Relaxed structures from a DFT study of these cases:
- Ge on Ga's site with added H near the interface of amorphous Al2O3 on amorphous InGa3Zn2O8
- Ge on Ga's site near the interface of amorphous Al2O3 on amorphous InGa3Zn2O8

They can include metastable forms and reference structures, such as a clean host or a free molecule. Learned potentials proposed many of the starting structures, and made any amorphous part.

A periodic cell (Al52Ga29GeHIn10O158Zn20), relaxed in r2SCAN:
271
Lattice="11 0 0 0 11 0 0 0 25.3497" pbc="T T T"
Ga 8.359 3.904 0.236
O 7.848 9.37 0.214
O 0.259 9.902 0.265
In 2.503 3.902 0.43
Zn 7.552 0.331 0.708
Zn 3.592 0.685 0.675
O 5.617 7.189 0.761
Ga 9.563 9.081 0.921
Ga 5.529 5.234 0.971
Ga 3.392 7.332 1.007
O 5.762 3.193 1.214
O 3.668 5.468 1.159
O 8.919 5.463 1.179
In 10.954 6.181 1.249
O 1.48 7.724 1.196
O 8.977 2.822 1.613
O 2.969 2.292 1.675
Zn 10.923 2.86 1.704
O 3.251 10.096 1.69
O 0.333 0.971 1.762
Zn 1.396 9.728 1.893
O 8.951 10.549 2.111
O 6.247 0.355 2.162
O 0.768 4.465 2.336
O 9.838 7.785 2.325
Ga 6.007 2.092 2.626
O 5.975 5.504 2.817
Zn 8.275 6.389 2.801
O 3.884 7.814 2.771
O 7.237 7.985 3.149
Ga 10.234 0.374 3.159
Zn 8.692 3.663 3.289
Ga 5.583 7.291 3.314
Ga 3.786 9.856 3.414
Ga 2.784 2.016 3.456
In 7.248 10.012 3.454
O 0.328 9.821 3.585
O 4.613 2.517 3.881
O 7.258 2.454 3.929
Zn 4.755 4.552 3.916
O 0.932 6.709 3.894
Ga 10.684 8.059 3.956
O 2.796 0.338 4.097
Ga 1.248 4.807 4.095
O 9.972 1.882 4.25
O 8.713 5.223 4.341
Zn 2.781 7.13 4.347
O 5.362 9.771 4.334
O 1.721 2.95 4.584
O 3.093 5.197 4.727
O 8.656 10.708 4.866
O 2.891 8.93 5.016
O 5.064 7.236 5.143
Zn 1.539 10.353 5.111
Ga 8.264 1.532 5.21
Ga 5.437 2.431 5.594
O 5.882 4.234 5.618
O 9.981 7.979 5.627
Zn 10.723 2.862 5.813
O 0.502 4.688 5.851
Ga 4.581 8.9 5.919
O 6.616 1.135 6.123
In 7.809 4.957 6.253
Zn 4.774 5.826 6.368
O 8.755 2.85 6.505
In 2.408 3.892 6.592
Zn 10.685 6.307 6.575
In 9.081 9.589 6.634
O 0.424 10.3 6.633
O 4.008 2.49 6.782
O 4.481 10.476 6.931
O 7.017 9.186 6.984
O 0.93 2.396 7.385
O 1.284 7.072 7.399
O 6.329 6.012 7.541
Ga 6.252 10.816 7.465
O 9.185 5.727 7.573
Zn 1.506 0.535 7.723
Ga 0.761 8.748 7.702
O 3.657 5.154 7.819
O 4.147 8.063 7.788
O 8.726 0.198 8.059
Ga 4.417 1.989 8.505
In 8.014 2.208 8.475
In 6.195 7.882 8.498
O 10.049 8.846 8.492
Ga 3.821 9.825 8.625
O 6.102 1.266 8.704
Zn 2.783 6.758 8.662
O 1.963 9.619 8.738
O 3.148 0.758 8.89
Ga 5.458 4.874 8.945
O 7.126 4.02 9.029
Ga 0.321 2.667 9.146
Zn 8.827 5.032 9.319
O 5.582 9.83 9.349
O 0.189 0.819 9.643
O 9.624 3.164 9.555
O 4.475 3.36 9.732
O 1.564 3.883 9.707
Ga 9.555 10.851 9.724
O 7.69 7.65 9.942
O 5.298 6.393 10.024
Ga 9.507 7.901 9.982
Zn 1.847 10.987 10.317
Zn 6.303 0.213 10.549
O 1.939 6.966 10.489
O 8.212 0.93 10.56
O 9.991 6.208 10.555
Ga 2.981 3.259 10.809
O 9.887 9.47 11.007
In 0.912 5.285 11.243
O 3.032 9.733 11.158
Ge 6.621 6.685 11.265
O 2.394 1.615 11.433
In 9.219 2.431 11.715
Ga 2.303 8.202 11.812
O 5.301 0.96 12.033
O 0.079 3.406 12.077
O 2.922 4.515 12.111
O 5.93 8.139 12.089
O 8.39 4.277 12.229
Zn 8.929 6.105 12.317
Zn 3.645 0.099 12.422
H 4.541 7.841 12.545
O 10.301 0.91 12.845
Ga 1.068 1.514 12.761
Ga 10.047 9.273 12.877
O 3.643 7.609 12.989
O 0.744 8.326 12.986
O 8.695 7.922 13.073
O 0.193 5.685 13.261
Ga 6.171 1.75 13.413
Zn 4.283 4.465 13.376
O 1.985 10.996 13.452
O 5.999 3.624 13.576
Ga 6.939 8.539 13.576
O 8.014 2.011 13.689
Al 7.848 3.94 13.872
Al 0.137 4 13.882
O 6.794 10.307 13.891
O 1.308 2.683 14.087
Al 0.67 7.05 14.252
O 9.801 10.034 14.534
O 9.533 3.85 14.649
Ga 9.478 0.925 14.682
O 7.605 5.59 14.725
Al 3.802 7.523 14.823
O 4.322 5.725 14.922
O 5.912 7.666 15.006
O 2.154 6.721 15.07
O 3.443 9.326 15.096
Al 2.076 10.483 15.11
O 5.548 1.416 15.176
O 10.42 7.288 15.438
O 3.298 3.45 15.527
Al 6.557 10.97 15.465
Al 5.982 5.824 15.551
Al 1.591 2.519 15.829
O 0.845 4.31 15.799
Al 2.595 5.099 15.781
Al 8.825 6.519 15.768
O 2.394 0.941 16.047
O 10.605 1.858 16.022
Al 10.054 9.009 16.033
O 8.166 0.382 16.054
Al 4.813 2.775 16.14
O 8.352 8.25 16.098
O 0.799 9.652 16.055
Al 9.891 3.543 16.418
O 5.915 4.166 16.418
O 5.805 9.813 16.529
Al 6.689 8.247 16.715
Al 4.141 9.376 16.726
O 9.074 5.183 16.933
O 4.1 7.634 16.917
O 8.182 2.889 17.034
O 6.796 6.407 17.125
Al 7.396 4.441 17.365
O 2.655 5.327 17.537
Al 8.096 1.248 17.581
O 4.436 2.014 17.665
O 3.039 10.212 17.695
O 1.681 2.597 17.76
Al 1.292 9.655 17.777
Al 2.826 1.056 17.908
Al 2.967 6.974 18.113
O 10.301 9.15 18.09
O 10.465 3.504 18.209
O 1.522 7.978 18.221
O 6.633 0.629 18.346
Al 1.315 4.358 18.338
Al 0.059 1.816 18.497
O 6.947 8.554 18.457
O 1.034 0.235 18.573
O 9.485 0.852 18.576
O 0.249 5.76 18.593
Al 9.587 5.088 18.939
Al 7.362 6.856 18.925
Al 10.875 7.465 18.94
O 7.607 4.833 19.079
O 9.114 6.899 19.053
Al 5.249 1.597 19.213
Al 6.484 10.079 19.389
Al 9.568 10.254 19.362
O 3.523 0.977 19.666
O 3.575 6.804 19.741
O 4.838 9.371 19.668
O 6.082 2.944 20.132
O 2.002 4.263 20.059
O 6.069 6.473 20.088
O 0.599 1.92 20.229
O 8.066 10.076 20.235
Al 1.095 0.177 20.475
Al 6.249 4.732 20.529
O 5.822 0.491 20.635
Al 5.011 7.851 20.647
O 2.222 9.771 20.593
O 9.879 4.732 20.667
O 0.286 7.535 20.666
Al 3.898 10.514 20.673
Al 3.044 5.521 20.81
O 10.561 10.326 20.777
Al 1.406 3.055 21.24
O 4.471 4.631 21.391
Al 6.665 1.849 21.493
Al 0.132 5.862 21.523
Al 1.825 8.178 21.533
O 6.344 8.595 21.642
O 1.889 6.264 21.91
O 3.684 8.181 21.886
Al 7.703 9.584 21.906
O 8.346 2.362 21.982
O 7.283 4.901 22.035
Al 8.974 4.238 22.148
O 1.105 0.427 22.274
O 2.781 2.47 22.253
O 0.492 3.987 22.394
O 4.01 10.943 22.486
Al 10.727 10.195 22.596
Al 4.217 3.423 22.669
O 9.195 9.071 22.726
O 5.712 2.492 22.849
O 9.867 6.058 22.755
O 7.195 0.108 22.869
Al 2.576 0.843 23.049
O 0.913 8.843 23.038
Al 8.526 1.37 23.47
Al 6.653 5.766 23.459
O 5.079 6.388 23.466
Al 4.279 7.905 23.496
Al 5.463 10.803 23.538
Al 9.315 7.485 23.551
O 10.032 0.494 23.874
O 9.321 3.798 23.951
Al 0.088 3.976 24.075
O 7.651 7.113 24.051
O 5.438 9.144 24.165
O 4.095 3.504 24.429
O 2.941 8.005 24.641
O 2.147 0.57 24.7
Al 5.755 2.616 24.774
O 6.686 4.577 24.838
Al 1.115 8.391 24.785
O 5.165 0.883 24.898
O 7.582 1.931 24.873
O 0.961 5.179 25.003
O 10.329 7.702 24.991
O 0.553 2.607 25.095
Al 6.637 8.19 25.077
Al 0.436 0.761 25.233

A periodic cell (Al52Ga29GeHIn10O158Zn20, charge +2), relaxed in r2SCAN:
271
Lattice="11 0 0 0 11 0 0 0 25.3497" pbc="T T T"
Ga 8.37 3.888 0.222
O 7.876 9.379 0.221
O 0.291 9.905 0.281
In 2.522 3.902 0.431
Zn 7.57 0.33 0.697
Zn 3.616 0.676 0.67
O 5.622 7.192 0.726
Ga 5.552 5.228 0.948
Ga 9.595 9.088 0.92
Ga 3.445 7.336 0.994
O 8.957 5.448 1.147
O 5.804 3.187 1.205
O 3.695 5.465 1.165
In 10.985 6.187 1.225
O 1.524 7.722 1.191
O 8.977 2.805 1.615
O 3.003 2.288 1.669
Zn 10.923 2.872 1.681
O 3.295 10.112 1.729
O 0.38 0.993 1.762
Zn 1.449 9.694 1.897
O 8.994 10.551 2.135
O 6.277 0.343 2.165
O 0.789 4.465 2.309
O 9.872 7.788 2.319
Ga 6.034 2.081 2.61
Zn 8.314 6.394 2.749
O 6.021 5.492 2.79
O 3.944 7.824 2.769
Ga 10.304 0.378 3.14
O 7.272 7.986 3.104
Zn 8.668 3.664 3.264
Ga 5.634 7.271 3.297
Ga 2.809 1.99 3.44
Ga 3.86 9.87 3.443
In 7.293 10.003 3.443
O 0.378 9.825 3.603
O 4.638 2.531 3.856
Zn 4.76 4.558 3.857
O 0.958 6.72 3.876
O 7.258 2.433 3.963
Ga 10.71 8.064 3.952
O 2.859 0.336 4.147
Ga 1.259 4.821 4.056
O 10.002 1.833 4.285
O 8.738 5.225 4.297
Zn 2.808 7.131 4.284
O 5.427 9.795 4.396
O 1.738 2.941 4.557
O 3.113 5.201 4.663
O 8.627 10.665 4.943
O 2.962 8.895 5.036
O 5.192 7.223 5.141
Zn 1.601 10.306 5.125
Ga 8.316 1.51 5.218
Ga 5.502 2.443 5.539
O 5.912 4.256 5.615
O 10.061 7.99 5.647
Zn 10.708 2.912 5.814
O 0.523 4.702 5.813
Ga 4.642 8.851 5.939
O 6.673 1.179 6.176
In 7.827 4.96 6.186
Zn 4.836 5.838 6.354
O 8.769 2.87 6.505
In 2.454 3.829 6.465
Zn 10.718 6.3 6.584
O 4.048 2.399 6.712
In 9.111 9.551 6.673
O 0.579 10.263 6.72
O 4.549 10.423 7.001
O 7.086 9.141 7.216
O 0.946 2.466 7.418
Ga 6.326 10.803 7.386
O 9.14 5.766 7.506
O 1.268 7.011 7.558
Zn 1.5 0.616 7.693
O 3.667 5.036 7.692
O 6.28 5.994 7.693
O 4.226 8.019 7.75
Ga 0.827 8.728 7.81
O 8.798 0.241 8.06
Ga 4.409 1.856 8.419
In 7.991 2.203 8.465
Zn 2.915 6.68 8.527
O 10.069 8.861 8.494
O 6.086 1.124 8.735
In 6.195 7.825 8.734
Ga 3.847 9.737 8.656
O 3.094 0.677 8.853
Ga 5.389 4.771 8.891
O 2.042 9.379 8.986
O 7.071 3.964 9.105
Ga 0.314 2.716 9.165
Zn 8.736 5.094 9.252
O 9.61 3.209 9.547
O 4.429 3.245 9.639
O 0.217 0.851 9.668
O 5.45 9.642 9.655
Ga 9.561 10.91 9.749
O 1.534 3.943 9.836
O 4.682 6.234 9.935
Ga 9.451 7.888 9.923
O 7.717 7.307 10.067
O 10.07 6.232 10.346
Zn 1.858 10.978 10.316
Zn 6.265 0.201 10.572
O 8.189 0.966 10.567
Ga 2.998 3.261 10.767
O 2.276 6.795 10.848
O 9.807 9.458 10.979
In 0.648 5.318 11.234
O 2.968 9.804 11.343
O 2.401 1.688 11.482
Ge 4.01 6.262 11.585
In 9.125 2.549 11.678
Zn 7.756 6.3 11.784
O 3.416 4.598 12.044
Ga 2.155 8.353 11.974
O 5.312 0.976 12.094
O 10.963 3.47 12.119
O 8.218 4.46 12.152
O 5.74 6.286 12.296
Zn 3.631 0.202 12.512
O 10.266 0.952 12.812
Ga 1.017 1.528 12.769
Ga 9.886 9.181 12.815
O 3.542 7.457 12.925
O 8.445 7.897 12.943
O 0.605 8.329 13.034
H 5.695 6.681 13.178
O 0.572 5.655 13.319
O 1.935 0.035 13.485
Ga 6.219 1.736 13.466
O 8.057 2.073 13.654
O 6.016 3.579 13.68
Zn 4.188 4.098 13.751
Al 7.828 4.051 13.829
Al 0.151 4.044 13.904
O 1.385 2.76 14.027
O 6.705 10.3 13.964
Ga 7.254 8.606 14.137
Al 0.659 7.058 14.332
O 9.64 9.978 14.461
Ga 9.442 0.931 14.606
O 9.515 4.01 14.625
O 7.49 5.612 14.747
Al 3.784 7.519 14.778
O 5.788 7.626 14.943
O 4.238 5.72 14.974
O 3.394 9.299 15.071
Al 2.041 10.499 15.127
O 5.54 1.42 15.227
O 2.126 6.834 15.228
O 10.298 7.308 15.415
O 3.328 3.457 15.498
Al 5.898 5.78 15.62
Al 6.518 10.988 15.558
Al 1.525 2.516 15.805
O 0.861 4.317 15.807
Al 2.559 5.145 15.822
Al 8.744 6.461 15.754
O 10.579 1.909 15.874
O 8.134 8.256 15.923
O 8.171 0.368 16.049
O 2.365 0.967 16.038
Al 9.989 9.044 16.015
O 0.716 9.687 16.012
Al 4.807 2.747 16.215
Al 9.831 3.545 16.397
O 5.853 4.162 16.506
O 5.753 9.786 16.547
Al 4.084 9.377 16.718
Al 6.498 8.182 16.837
O 9.024 5.172 16.938
O 8.142 2.872 16.997
O 4.202 7.657 17.007
O 6.763 6.395 17.147
Al 7.368 4.412 17.406
Al 8.076 1.239 17.588
O 2.678 5.327 17.567
O 2.958 10.213 17.639
O 4.383 1.992 17.704
Al 1.22 9.656 17.749
O 1.645 2.6 17.751
Al 2.775 1.049 17.926
O 10.24 9.148 18.023
Al 2.973 6.991 18.133
O 10.415 3.484 18.185
O 1.499 7.978 18.179
O 6.606 0.606 18.323
Al 1.327 4.356 18.351
O 0.239 5.737 18.547
O 6.965 8.532 18.497
O 0.995 0.237 18.564
O 9.482 0.864 18.555
Al 0.037 1.835 18.553
Al 9.587 5.067 18.947
Al 10.878 7.432 18.934
Al 7.373 6.832 18.985
O 9.122 6.886 19.041
O 7.611 4.823 19.102
Al 5.221 1.565 19.239
Al 9.572 10.267 19.348
Al 6.471 10.054 19.45
O 4.8 9.359 19.617
O 3.478 0.937 19.681
O 3.557 6.808 19.761
O 6.08 2.914 20.131
O 2 4.264 20.065
O 6.051 6.448 20.1
O 0.604 1.918 20.247
O 8.085 10.124 20.226
Al 1.11 0.165 20.474
O 5.809 0.466 20.628
Al 6.228 4.703 20.555
O 0.304 7.498 20.649
Al 5.001 7.848 20.625
O 2.203 9.738 20.572
O 9.897 4.722 20.666
Al 3.874 10.464 20.682
Al 3.049 5.514 20.829
O 10.574 10.312 20.757
Al 1.424 3.049 21.255
O 4.47 4.607 21.39
Al 6.683 1.813 21.499
Al 0.152 5.838 21.547
Al 1.83 8.163 21.533
O 6.368 8.652 21.523
O 1.908 6.268 21.933
O 3.701 8.215 21.875
Al 7.731 9.607 21.895
O 8.363 2.363 21.96
O 7.29 4.893 22.033
Al 8.976 4.225 22.139
O 1.122 0.413 22.265
O 2.792 2.461 22.262
O 0.517 4.002 22.392
O 4.016 10.934 22.482
Al 10.74 10.191 22.59
Al 4.23 3.407 22.678
O 9.209 9.071 22.716
O 7.211 0.134 22.838
O 5.723 2.474 22.845
O 9.874 6.044 22.764
Al 2.588 0.833 23.049
O 0.922 8.836 23.032
O 5.098 6.401 23.411
Al 8.568 1.402 23.465
Al 6.67 5.774 23.45
Al 9.337 7.485 23.548
Al 4.3 7.917 23.483
Al 5.479 10.815 23.521
O 10.055 0.492 23.871
O 9.338 3.755 23.935
O 7.666 7.126 24.035
Al 0.104 3.974 24.071
O 5.487 9.145 24.118
O 4.12 3.503 24.435
O 2.974 8.026 24.637
O 2.17 0.557 24.7
Al 5.773 2.605 24.769
O 6.705 4.585 24.826
Al 1.145 8.398 24.781
O 5.191 0.872 24.899
O 7.601 1.933 24.866
O 0.987 5.179 24.989
O 10.354 7.711 24.987
O 0.575 2.606 25.087
Al 6.664 8.204 25.068
Al 0.465 0.759 25.235

A periodic cell (Al52Ga29GeHIn10O158Zn20, charge +2), relaxed in r2SCAN:
271
Lattice="11 0 0 0 11 0 0 0 25.3497" pbc="T T T"
Ga 8.358 3.854 0.218
O 7.845 9.38 0.2
O 0.225 9.915 0.23
In 2.506 3.921 0.384
Zn 3.574 0.737 0.644
Zn 7.532 0.335 0.695
Ga 5.542 5.16 0.922
O 5.881 7.154 0.891
Ga 9.553 9.084 0.903
Ga 3.176 7.305 1.037
O 3.69 5.507 1.095
O 5.752 3.169 1.187
O 8.881 5.419 1.194
In 10.88 6.166 1.207
O 1.37 7.74 1.21
O 8.991 2.773 1.597
O 3.224 10.132 1.645
O 0.336 0.966 1.732
O 2.947 2.337 1.662
Zn 10.952 2.872 1.679
Zn 1.356 9.906 1.857
O 8.945 10.549 2.108
O 6.276 0.4 2.183
O 9.809 7.79 2.324
O 0.719 4.502 2.352
Ga 6 2.132 2.642
O 3.896 7.833 2.704
O 5.979 5.438 2.789
Zn 8.302 6.413 2.826
Ga 5.644 7.283 2.829
Ga 10.212 0.415 3.132
Zn 8.724 3.656 3.245
O 7.226 7.971 3.325
Ga 2.786 2.092 3.446
Ga 3.765 9.932 3.355
In 7.269 10.014 3.438
O 0.32 9.879 3.566
O 4.605 2.602 3.886
O 0.986 6.77 3.944
Ga 10.724 8.104 3.917
O 7.213 2.541 3.987
Zn 4.76 4.662 3.982
O 2.798 0.408 4.067
Ga 1.204 4.866 4.101
O 9.946 1.906 4.242
O 8.759 5.208 4.307
O 5.351 9.941 4.3
Zn 2.873 7.147 4.376
O 1.673 2.958 4.587
O 3.058 5.18 4.72
O 2.895 9.011 4.938
O 8.629 10.739 4.879
Zn 1.534 10.418 5.076
Ga 8.245 1.552 5.202
O 4.929 7.261 5.208
Ga 5.457 2.484 5.574
O 9.993 8.056 5.581
O 5.848 4.312 5.737
Ga 4.633 8.983 5.723
Zn 10.726 2.871 5.816
O 0.465 4.704 5.86
O 6.567 1.116 6.1
In 7.808 4.932 6.16
O 8.738 2.865 6.5
In 2.424 3.85 6.502
Zn 4.726 5.93 6.503
Zn 10.632 6.367 6.477
In 9.166 9.675 6.636
O 0.474 10.35 6.632
O 4.022 2.415 6.77
O 7.135 9.243 7.139
O 4.514 10.104 7.162
O 9.063 5.855 7.449
O 1.221 7.111 7.38
Ga 6.23 10.82 7.429
O 0.989 2.414 7.451
Ga 0.79 8.806 7.716
Zn 1.587 0.544 7.762
O 3.536 5.108 7.801
O 6.168 6.14 7.798
O 8.904 0.3 8.082
Ga 4.463 1.981 8.5
In 8.067 2.228 8.487
O 10.069 8.891 8.475
O 6.141 1.22 8.693
Zn 2.452 6.479 8.708
O 4.023 7.887 8.67
In 6.385 7.995 8.69
O 1.916 9.719 8.794
O 3.25 0.733 8.979
O 7.132 4.029 9.016
Ga 5.468 4.873 9.024
Ga 3.819 9.769 9.005
Ga 0.387 2.749 9.193
Zn 8.795 5.115 9.187
O 9.68 3.277 9.527
H 4.266 7.361 9.48
O 5.642 9.786 9.62
O 4.513 3.354 9.714
O 0.242 0.942 9.803
Ga 9.631 10.935 9.775
O 1.606 3.996 9.865
Ga 9.511 7.948 9.938
O 7.761 7.465 10.094
O 4.896 6.182 10.273
Zn 1.887 0.12 10.395
O 9.967 6.228 10.383
Zn 6.399 0.284 10.588
O 8.258 1.027 10.559
O 1.921 6.882 10.601
Ga 3.08 3.392 10.851
O 9.877 9.494 11.005
O 3.062 9.742 11.147
In 0.599 5.351 11.245
O 2.499 1.777 11.529
In 9.201 2.563 11.701
Zn 7.986 6.288 11.729
Ga 2.203 8.249 11.814
Ge 4.584 6.244 11.982
O 5.356 1.001 12.059
O 0.028 3.483 12.121
O 8.248 4.432 12.142
O 3.63 4.68 12.153
Zn 3.719 0.131 12.463
O 6.16 6.731 12.567
O 10.327 0.997 12.832
Ga 1.089 1.528 12.782
O 3.588 7.432 12.886
Ga 9.913 9.134 12.854
O 8.569 7.82 12.959
O 0.705 8.332 12.988
O 0.63 5.64 13.316
Ga 6.229 1.83 13.413
O 2.022 10.987 13.407
O 8.069 2.076 13.621
O 6.028 3.647 13.646
Ga 6.868 8.208 13.638
Al 7.867 4.07 13.833
O 6.624 9.999 13.783
Al 0.206 4.042 13.924
Zn 4.143 3.986 13.863
O 1.446 2.753 14.04
Al 0.737 7.069 14.284
O 9.74 9.991 14.463
Ga 9.48 0.909 14.596
O 9.557 3.991 14.613
O 7.542 5.587 14.797
Al 3.814 7.486 14.891
O 4.258 5.676 14.983
O 3.451 9.29 15.049
O 5.559 1.335 15.12
O 5.808 7.59 15.104
Al 2.067 10.444 15.078
O 2.159 6.796 15.222
Al 6.526 10.817 15.319
O 10.388 7.264 15.361
O 3.354 3.399 15.556
Al 5.926 5.756 15.629
Al 8.831 6.459 15.738
Al 1.54 2.478 15.821
O 0.888 4.289 15.807
Al 2.576 5.119 15.846
O 8.111 0.351 15.92
O 10.598 1.889 15.876
O 2.357 0.912 16.006
Al 10.005 8.976 15.986
O 0.762 9.621 15.994
O 8.301 8.183 16.054
Al 4.863 2.656 16.196
Al 9.843 3.526 16.394
O 5.881 4.097 16.477
O 5.804 9.778 16.519
Al 4.134 9.36 16.717
Al 6.657 8.19 16.754
O 9.056 5.157 16.946
O 8.164 2.848 16.968
O 4.087 7.631 16.958
O 6.74 6.352 17.189
Al 7.385 4.401 17.386
Al 8.055 1.187 17.488
O 2.664 5.293 17.587
O 2.99 10.177 17.645
O 4.401 1.909 17.67
O 1.656 2.557 17.74
Al 1.238 9.614 17.731
Al 2.777 1 17.908
O 10.268 9.115 18.037
Al 2.946 6.965 18.139
O 10.436 3.456 18.18
O 1.486 7.95 18.208
O 6.624 0.604 18.332
Al 1.308 4.319 18.354
O 1.011 0.201 18.545
O 9.467 0.803 18.475
Al 0.029 1.786 18.519
O 6.957 8.526 18.47
O 0.234 5.713 18.585
Al 9.573 5.048 18.947
Al 7.352 6.821 18.948
Al 10.858 7.421 18.939
O 7.607 4.772 19.1
O 9.102 6.859 19.063
Al 5.218 1.545 19.224
Al 9.549 10.228 19.323
Al 6.475 10.054 19.381
O 3.474 0.924 19.674
O 4.827 9.336 19.655
O 3.554 6.792 19.763
O 6.028 2.911 20.131
O 2.005 4.225 20.063
O 6.056 6.441 20.101
O 0.588 1.883 20.222
O 8.058 10.075 20.223
Al 1.11 0.132 20.448
Al 6.231 4.697 20.53
O 5.796 0.453 20.624
O 2.22 9.715 20.588
O 9.879 4.684 20.668
O 0.283 7.487 20.659
Al 5.001 7.825 20.652
O 10.56 10.298 20.728
Al 3.889 10.467 20.677
Al 3.035 5.495 20.821
Al 1.407 3.011 21.238
O 4.47 4.637 21.428
Al 6.644 1.813 21.481
Al 0.137 5.813 21.522
Al 1.819 8.133 21.531
O 6.335 8.577 21.643
O 1.885 6.234 21.923
O 3.687 8.132 21.914
Al 7.695 9.57 21.888
O 8.324 2.34 21.956
O 7.265 4.879 22.031
Al 8.947 4.201 22.132
O 1.106 0.392 22.245
O 2.788 2.43 22.24
O 0.516 3.966 22.385
O 4.006 10.896 22.491
Al 10.718 10.176 22.553
Al 4.211 3.389 22.661
O 9.193 9.061 22.694
O 5.702 2.458 22.84
O 9.882 6.02 22.758
O 7.181 0.087 22.857
Al 2.573 0.806 23.029
O 0.891 8.82 23.022
Al 8.515 1.354 23.443
Al 6.653 5.75 23.454
Al 9.327 7.47 23.504
Al 4.249 7.891 23.538
Al 5.457 10.765 23.543
O 5.092 6.399 23.639
O 10.029 0.496 23.831
O 9.314 3.769 23.929
O 7.668 7.1 24.001
Al 0.076 3.986 24.051
O 5.423 9.114 24.201
O 4.099 3.489 24.421
O 2.127 0.575 24.682
Al 5.761 2.585 24.748
O 2.893 8.005 24.669
O 6.697 4.538 24.812
Al 1.063 8.405 24.773
O 5.17 0.858 24.897
O 7.583 1.92 24.853
O 0.952 5.186 24.995
O 10.296 7.699 24.975
Al 6.679 8.169 25.037
O 0.543 2.621 25.079
Al 0.407 0.778 25.175
